Relaxed surfaces of GaIr4 (I4/mmm)

Miller indices refer to the conventional cell with roughly a = 2.8 Å, c = 18.3 Å. A slab's termination, or an adsorbate's site, needn't be the most stable one. Unless it was free, the lattice is the bulk crystal's, which may come from another functional.

A (001) slab (2 Ga and 8 Ir atoms), relaxed in RPBE:
10
Lattice="3.9378 0 0 0 3.9378 0 0 0 23.7756" pbc="T T F"
Ga 0 0 7.417
Ir 1.969 0 9.036
Ir 0 1.969 9.034
Ir 0 0 10.943
Ir 1.969 1.969 10.897
Ir 0 1.969 12.832
Ir 1.969 0 12.879
Ir 0 0 14.741
Ir 1.969 1.969 14.739
Ga 0 1.969 16.359

A (001) slab with CO added as an adsorbate (1 C, 4 Ga, 16 Ir and 1 O atoms), relaxed in RPBE with the first 14 atoms held:
22
Lattice="3.9378 3.9378 0 -3.9378 3.9378 0 0 0 23.7756" pbc="T T F"
Ga 0 0 6.167
Ga 0 3.938 6.167
Ir 0 1.969 7.784
Ir -1.969 3.938 7.786
Ir 1.969 3.938 7.786
Ir 0 5.907 7.784
Ir -1.969 1.969 9.647
Ir 1.969 1.969 9.647
Ir 0 0 9.693
Ir 0 3.938 9.693
Ir 0 1.969 11.582
Ir -1.969 3.938 11.629
Ir 1.969 3.938 11.629
Ir 0 5.907 11.582
Ir -1.969 1.981 13.398
Ir -3.911 3.938 13.479
Ir -0.027 3.938 13.479
Ir 1.969 2.052 13.966
Ga -0.326 1.842 15.201
Ga 0.326 5.78 15.201
C 1.969 2.604 15.724
O 1.969 3.015 16.835

A (001) slab with CO added as an adsorbate (1 C, 4 Ga, 16 Ir and 1 O atoms), relaxed in RPBE with the first 14 atoms held:
22
Lattice="3.9378 3.9378 0 -3.9378 3.9378 0 0 0 23.7756" pbc="T T F"
Ga 0 0 6.167
Ga 0 3.938 6.167
Ir 0 1.969 7.784
Ir -1.969 3.938 7.786
Ir 1.969 3.938 7.786
Ir 0 5.907 7.784
Ir -1.969 1.969 9.647
Ir 1.969 1.969 9.647
Ir 0 0 9.693
Ir 0 3.938 9.693
Ir 0 1.969 11.582
Ir -1.969 3.938 11.629
Ir 1.969 3.938 11.629
Ir 0 5.907 11.582
Ir -1.946 1.969 13.459
Ir -0.003 3.939 13.457
Ir 3.935 3.936 13.457
Ir -1.965 5.906 13.671
Ga 0.177 5.905 15.125
Ga -0.269 1.971 15.251
C 1.718 1.964 15.613
O -1.419 5.898 16.573

A (001) slab with CO added as an adsorbate (1 C, 4 Ga, 16 Ir and 1 O atoms), relaxed in RPBE with the first 14 atoms held:
22
Lattice="3.9378 3.9378 0 -3.9378 3.9378 0 0 0 23.7756" pbc="T T F"
Ga 0 0 6.167
Ga 0 3.938 6.167
Ir 0 1.969 7.784
Ir -1.969 3.938 7.786
Ir 1.969 3.938 7.786
Ir 0 5.907 7.784
Ir -1.969 1.969 9.647
Ir 1.969 1.969 9.647
Ir 0 0 9.693
Ir 0 3.938 9.693
Ir 0 1.969 11.582
Ir -1.969 3.938 11.629
Ir 1.969 3.938 11.629
Ir 0 5.907 11.582
Ir 0 3.946 13.487
Ir -1.959 5.907 13.493
Ir 1.959 5.907 13.493
Ir 0 7.868 13.487
Ga 0 1.969 15.071
Ga 0.001 5.907 15.134
C -0.005 1.973 17.133
O -0.007 1.982 18.284

A (001) slab (4 Ga and 16 Ir atoms), relaxed in RPBE with the first 14 atoms held:
20
Lattice="3.9378 3.9378 0 -3.9378 3.9378 0 0 0 23.7756" pbc="T T F"
Ga 0 0 6.167
Ga 0 3.938 6.167
Ir 0 1.969 7.784
Ir -1.969 3.938 7.786
Ir 1.969 3.938 7.786
Ir 0 5.907 7.784
Ir -1.969 1.969 9.647
Ir 1.969 1.969 9.647
Ir 0 0 9.693
Ir 0 3.938 9.693
Ir 0 1.969 11.582
Ir -1.969 3.938 11.629
Ir 1.969 3.938 11.629
Ir 0 5.907 11.582
Ir -0.001 0 13.489
Ir -1.969 1.972 13.499
Ir 1.969 1.97 13.5
Ir 0.001 3.938 13.489
Ga 0.001 1.966 15.109
Ga -0.001 5.904 15.109
